Relaxed surfaces of NiSn3As4 (I-42m)

Miller indices refer to the conventional cell with roughly a = 5.9 Å, c = 11.7 Å. A slab's termination, or an adsorbate's site, needn't be the most stable one. Unless it was free, the lattice is the bulk crystal's, which may come from another functional.

A (112) slab (12 As, 3 Ni and 9 Sn atoms), relaxed in r2SCAN+rVV10 with the first 8 atoms held:
24
Lattice="7.2282 0 0 0 8.3442 0 0 0 22.2341" pbc="T T F"
As 2.409 4.172 10.547
As 2.137 0 10.932
As 6.159 1.85 10.931
As 6.159 6.494 10.931
Ni 0 0 11.687
Sn 3.614 2.086 11.687
Sn 0 4.172 11.687
Sn 3.614 6.258 11.687
As 4.799 0 7.214
As 1.31 2.318 7.459
As 1.31 6.026 7.459
As 4.55 4.172 7.573
Sn 2.335 0 8.245
Sn 6.04 2.107 8.275
Ni 2.392 4.172 8.3
Sn 6.04 6.237 8.275
As 0.055 0 13.979
As 3.672 2.273 14.305
Ni 4.9 4.172 14.304
As 7.17 4.172 14.303
As 3.672 6.072 14.305
Sn 4.919 0 15.247
Sn 1.177 2.028 15.424
Sn 1.177 6.316 15.424

A (001) slab (24 As, 6 Ni and 18 Sn atoms), relaxed in r2SCAN+rVV10 with the first 24 atoms held:
48
Lattice="8.3442 0 0 0 8.3442 0 0 0 30.6785" pbc="T T F"
As 4.172 1.85 11.733
As 0 2.322 11.733
As 0 6.023 11.733
As 4.172 6.494 11.733
Sn 0 0 13.043
Ni 4.172 0 13.043
Ni 0 4.172 13.043
Sn 4.172 4.172 13.043
As 2.322 0 14.352
As 6.023 0 14.352
As 1.85 4.172 14.352
As 6.494 4.172 14.352
Sn 2.086 2.086 15.994
Sn 6.258 2.086 15.994
Sn 2.086 6.258 15.994
Sn 6.258 6.258 15.994
As 0 1.85 17.636
As 4.172 2.322 17.636
As 4.172 6.023 17.636
As 0 6.494 17.636
Ni 0 0 18.945
Sn 4.172 0 18.945
Sn 0 4.172 18.945
Ni 4.172 4.172 18.945
Sn 4.172 1.243 7.323
Sn 0 2.929 7.323
As 2.182 4.297 8.284
As 6.163 4.297 8.284
As 1.991 8.22 8.284
As 6.354 8.22 8.284
Ni 0 0.871 8.798
Ni 4.172 3.301 8.798
Sn 2.086 2.086 9.954
Sn 6.258 2.086 9.954
Sn 2.086 6.258 10.071
Sn 6.258 6.258 10.071
As 1.79 0 20.283
As 6.555 0 20.283
As 2.382 4.172 20.283
As 5.962 4.172 20.283
Sn 2.086 2.086 21.934
Sn 6.258 2.086 21.934
Sn 2.086 6.258 21.932
Sn 6.258 6.258 21.932
As 4.172 1.239 23.49
As 0 2.933 23.49
As 0 5.41 23.487
As 4.172 7.106 23.487

A (114) slab (20 As, 5 Ni and 15 Sn atoms), relaxed in r2SCAN+rVV10 with the first 16 atoms held:
40
Lattice="8.3442 0 0 4.1721 10.2209 0 0 0 25.1226" pbc="T T F"
As 8.344 6.06 10.482
Ni 4.172 3.409 10.754
Sn 8.344 3.409 10.754
As 4.172 5.676 10.754
Sn 6.258 6.816 11.959
Sn 10.43 6.816 11.959
As 6.023 9.467 12.095
As 10.666 9.467 12.095
As 4.172 2.654 12.892
Sn 4.172 0.003 13.164
Ni 8.344 0.003 13.164
As 8.344 2.269 13.164
Sn 2.086 3.41 14.368
Sn 6.258 3.41 14.368
As 6.494 6.061 14.504
As 10.195 6.061 14.504
As 10.436 6.393 6.918
Sn 6.599 3.528 7.119
As 6.591 6.158 7.367
Sn 9.504 4.074 7.524
As 4.202 9.509 8.103
As 8.395 9.092 8.193
Ni 8.594 6.76 8.334
Sn 4.252 6.863 8.344
Sn 6.34 10.186 9.495
Sn 10.404 10.176 9.518
As 2.313 2.703 9.623
As 6.031 2.655 9.656
As 4.197 9.52 15.361
Ni 8.395 6.935 15.477
Sn 4.15 6.831 15.643
As 8.399 9.262 15.598
As 2.106 2.482 16.814
As 6.241 2.672 16.872
Ni 4.099 3.43 17.144
Sn 6.269 9.963 17.101
Sn 10.505 10.113 17.105
As 9.285 6.063 17.386
As 3.279 5.403 17.78
Sn 8.441 3.629 18.215

A (111) slab (24 As, 6 Ni and 18 Sn atoms), relaxed in r2SCAN+rVV10 with the first 19 atoms held:
48
Lattice="8.3442 0 0 -4.1721 12.5207 0 0 0 25.8669" pbc="T T F"
Ni 0 6.955 10.86
Sn 4.172 6.955 10.86
As 4.172 2.008 11.074
As 0 1.851 11.518
Sn 2.086 3.478 11.843
Sn 6.258 3.478 11.843
As -2.322 11.286 12.39
As 2.322 11.286 12.39
Ni 0 0 12.826
Sn 4.172 0 12.826
As 0 7.573 13.041
As 4.172 7.416 13.485
Sn -2.086 9.043 13.81
Sn 2.086 9.043 13.81
As 2.322 4.331 14.357
As 6.023 4.331 14.357
Sn 0 5.565 14.793
Ni 4.172 5.565 14.793
As 0 0.618 15.007
As 0 3.307 7.321
Sn 2.131 4.821 7.828
Sn 6.213 4.821 7.828
As 4.172 3.124 7.964
As 2.262 0.018 8.297
As 6.083 0.018 8.297
Sn 0 1.227 8.925
Ni 4.172 1.137 8.993
As 4.172 8.986 9.162
As 0 8.782 9.524
Sn -2.035 10.433 9.867
Sn 2.035 10.433 9.867
As -1.852 5.686 10.4
As 1.852 5.686 10.4
As 4.172 0.718 15.382
Sn 1.954 2.193 15.884
Sn 6.39 2.193 15.884
Ni 0 11.123 16.054
As -1.86 9.895 16.299
As 1.86 9.895 16.299
As 4.172 6.994 16.742
Sn 4.172 11.263 16.953
Sn 4.172 4.49 17.277
As 0 6.317 17.291
Ni 0 4.068 17.582
As 2.022 3.314 18.248
As 6.322 3.314 18.248
Sn -2.067 7.883 18.159
Sn 2.067 7.883 18.159

A (110) slab (24 As, 6 Ni and 18 Sn atoms), relaxed in r2SCAN+rVV10:
48
Lattice="8.3442 0 0 0 11.8052 0 0 0 26.7963" pbc="T T F"
As 1.991 1.127 7.458
As 6.354 1.127 7.458
Ni 0 0.567 8.382
Sn 4.172 0.318 8.665
Sn 2.092 8.581 8.801
Sn 6.252 8.581 8.801
As 4.172 4.556 8.993
Sn 1.977 3.026 9.307
Sn 6.367 3.026 9.307
As 0 4.763 9.311
As 0 10.309 9.259
As 4.172 9.873 9.917
Sn 4.172 5.923 11.235
As 1.805 7.22 11.175
As 6.539 7.22 11.175
Ni 4.172 0.048 11.25
Sn 0 0.135 11.345
Ni 0 5.849 11.306
As 2.334 1.439 11.444
As 6.011 1.439 11.444
As 0 4.589 13.187
Sn 2.101 8.887 13.223
Sn 6.243 8.887 13.223
As 4.172 10.588 13.184
Sn 2.101 2.984 13.573
Sn 6.243 2.984 13.573
As 4.172 4.685 13.612
As 0 10.491 13.609
As 2.334 7.342 15.352
As 6.011 7.342 15.352
Sn 0 6.038 15.451
Ni 4.172 5.951 15.546
Ni 0 11.752 15.49
Sn 4.172 0.02 15.562
As 1.805 1.317 15.621
As 6.539 1.317 15.621
As 4.172 3.97 16.879
As 0 4.406 17.538
Sn 1.977 8.928 17.49
Sn 6.367 8.928 17.49
As 0 10.665 17.485
As 4.172 10.459 17.803
Sn 2.092 2.678 17.995
Sn 6.252 2.678 17.995
Sn 4.172 6.221 18.131
Ni 0 6.47 18.414
As 1.991 7.03 19.338
As 6.354 7.03 19.338
